Relaxed surfaces of BaCu3Al2 (Cmmm)

Miller indices refer to the conventional cell with roughly a = 5.5 Å, b = 9.4 Å, c = 4.2 Å. A slab's termination, or an adsorbate's site, needn't be the most stable one. Unless it was free, the lattice is the bulk crystal's, which may come from another functional.

A (010) slab (6 Al, 3 Ba and 9 Cu atoms), relaxed in r2SCAN with the first 6 atoms held:
18
Lattice="4.1731 0 0 0 5.3762 0 0 0 28.8706" pbc="T T F"
Cu 0 2.688 12.844
Al 2.087 1.344 13.554
Al 2.087 4.032 13.554
Cu 0 0 14.265
Cu 2.087 0 16.026
Ba 0 2.688 16.026
Cu 0 0 8.116
Cu 0 2.688 8.41
Al 2.087 1.385 8.527
Al 2.087 3.991 8.527
Ba 0 0 11.014
Cu 2.087 2.688 11.189
Cu 0 0 17.842
Al 2.087 1.297 18.467
Al 2.087 4.079 18.467
Cu 0 2.688 19.119
Cu 2.087 2.688 20.51
Ba 0 0 21.152

A (130) slab (10 Al, 5 Ba and 15 Cu atoms), relaxed in r2SCAN with the first 8 atoms held:
30
Lattice="4.1731 0 0 0 9.4593 0 0 0 29.8502" pbc="T T F"
Cu 2.087 1.707 13.52
Al 2.087 6.436 13.52
Cu 0 7.211 14.828
Ba 0 3.998 14.925
Al 2.087 8.728 14.925
Cu 0 0.786 15.022
Al 2.087 1.56 16.33
Cu 2.087 6.29 16.33
Cu 0 8.699 8.461
Al 2.087 0.593 8.579
Al 2.087 7.463 8.896
Ba 0 4.591 9.063
Cu 0 1.437 9.573
Al 2.087 1.958 10.803
Cu 2.087 6.276 11.015
Cu 0 2.725 11.89
Ba 0 8.78 11.901
Al 2.087 4.105 12.188
Cu 0 5.525 12.304
Ba 0 8.546 17.623
Cu 0 2.35 17.815
Al 2.087 3.833 17.864
Cu 0 5.281 17.911
Cu 2.087 1.542 19.048
Al 2.087 6.192 19.084
Cu 0 0.635 20.088
Cu 0 7.323 20.442
Al 2.087 8.819 20.434
Ba 0 3.811 20.847
Cu 2.087 6.532 21.444

A (110) slab (6 Al, 3 Ba and 9 Cu atoms), relaxed in r2SCAN with the first 6 atoms held:
18
Lattice="4.1731 0 0 0 5.6277 0 0 0 28.4497" pbc="T T F"
Ba 0 2.568 12.623
Al 2.087 5.382 12.623
Cu 0 5.4 14.143
Al 2.087 1.038 14.985
Cu 2.087 3.852 14.985
Cu 0 2.304 15.826
Ba 0 5.352 7.681
Al 2.087 2.469 8.247
Cu 0 2.597 9.584
Al 2.087 4.141 10.222
Cu 2.087 1.055 10.268
Cu 0 5.374 11.079
Ba 0 5.128 17.324
Al 2.087 2.331 17.38
Cu 0 2.299 19.188
Cu 2.087 0.891 19.624
Al 2.087 3.721 19.733
Cu 0 5.146 20.159

A (131) slab (20 Al, 10 Ba and 30 Cu atoms), relaxed in r2SCAN:
60
Lattice="7.0061 0 0 -0.8458 13.5851 0 0 0 27.4542" pbc="T T F"
Ba 1.828 11.608 8.232
Al 0.028 0.274 8.253
Ba 1.841 4.711 8.518
Al 5.393 4.613 9.214
Cu 1.856 1.415 9.32
Cu 6.487 2.384 9.328
Cu 4.076 6.819 9.336
Al 5.389 11.58 9.327
Cu 4.828 0.176 9.409
Cu 2.036 8.309 9.374
Cu -0.171 9.581 9.491
Al 4.098 2.494 9.981
Al 4.196 9.338 10.026
Cu 3.408 11.622 10.854
Al 3.085 0.336 11.178
Cu 3.931 4.828 11.17
Ba 6.556 7.129 11.163
Cu 2.047 2.677 11.444
Cu 6.72 3.85 11.365
Cu 1.814 9.651 11.389
Al 3.023 7.212 11.484
Cu -0.491 10.722 11.608
Ba 6.611 0.316 11.779
Al 1.803 4.977 12.373
Al 1.715 11.858 12.675
Cu 4.472 6.211 13.335
Cu 1.583 7.381 13.474
Cu 2.206 0.575 13.581
Al 0.99 2.843 13.727
Ba 4.493 2.843 13.727
Al 0.567 9.636 13.727
Ba 4.07 9.636 13.727
Cu -0.227 5.112 13.874
Cu -0.449 11.891 13.98
Cu 3.667 13.061 14.12
Al 6.424 7.414 14.779
Al 0.176 0.71 15.081
Ba 2.374 5.371 15.676
Cu 1.624 8.55 15.846
Cu -0.068 3.01 16.01
Al 5.116 12.06 15.97
Cu 2.265 1.837 16.089
Cu 6.326 9.621 16.066
Cu 5.054 0.859 16.285
Al 5.9 5.351 16.276
Ba 1.583 12.143 16.291
Cu 4.731 7.65 16.6
Al 3.943 9.934 17.428
Al 4.887 3.193 17.473
Cu 4.157 5.511 18.045
Cu 1.304 9.691 17.963
Cu 2.498 3.303 18.126
Cu 0.123 4.272 18.134
Al 2.75 7.692 18.127
Cu 6.103 10.963 18.08
Cu 4.063 12.453 18.118
Al 3.593 1.074 18.24
Ba 0.138 0.976 18.937
Al 1.951 5.413 19.202
Ba 6.312 7.664 19.223

A (010) slab (24 Al, 12 Ba and 36 Cu atoms), relaxed in r2SCAN:
72
Lattice="5.3762 0 0 0 16.6923 0 0 0 30.6325" pbc="T T F"
Ba 0 12.317 7.712
Ba 0 0.101 7.771
Cu 2.688 14.652 8.304
Cu 2.688 10.403 8.455
Cu 2.688 0.026 9.736
Cu 2.688 12.522 9.676
Cu 2.688 4.179 9.85
Cu 2.688 8.335 9.757
Cu 0 4.154 10.022
Cu 0 8.368 9.964
Al 1.295 6.266 10.239
Al 4.081 6.266 10.239
Al 1.294 14.602 10.341
Al 4.082 14.602 10.341
Al 1.323 2.096 10.373
Al 4.053 2.096 10.373
Al 1.298 10.427 10.476
Al 4.078 10.427 10.476
Cu 0 0.019 10.974
Cu 0 12.52 10.982
Ba 2.688 4.198 12.784
Ba 2.688 8.311 12.788
Ba 2.688 12.552 12.81
Cu 0 14.609 12.809
Ba 2.688 16.67 12.803
Cu 0 1.938 12.872
Cu 0 10.562 12.933
Cu 0 6.266 13.013
Cu 0 4.163 14.731
Cu 0 8.36 14.73
Cu 0 12.531 14.685
Cu 0 16.676 14.653
Al 1.339 2.084 15.307
Al 4.037 2.084 15.307
Al 1.347 6.262 15.324
Al 4.029 6.262 15.324
Al 1.349 10.43 15.326
Al 4.027 10.43 15.326
Al 1.341 14.608 15.309
Al 4.036 14.608 15.309
Cu 2.688 0.014 15.902
Cu 2.688 4.185 15.948
Cu 2.688 12.509 15.902
Cu 2.688 8.33 15.979
Cu 2.688 14.612 17.62
Cu 2.688 2.215 17.7
Ba 0 4.206 17.823
Cu 2.688 6.263 17.823
Ba 0 8.324 17.83
Cu 2.688 10.284 17.761
Ba 0 12.544 17.848
Ba 0 16.657 17.845
Cu 2.688 4.174 19.651
Cu 2.688 8.365 19.659
Al 1.39 2.081 20.157
Al 3.986 2.081 20.157
Al 1.394 6.255 20.291
Al 3.982 6.255 20.291
Al 1.365 10.442 20.259
Al 4.011 10.442 20.259
Al 1.393 14.612 20.393
Al 3.983 14.612 20.393
Cu 2.688 12.5 20.611
Cu 2.688 0.022 20.668
Cu 0 12.526 20.783
Cu 0 8.372 20.897
Cu 0 16.681 20.875
Cu 0 4.176 20.956
Cu 0 2.057 22.178
Cu 0 6.305 22.329
Ba 2.688 3.971 22.921
Ba 2.688 8.447 22.862
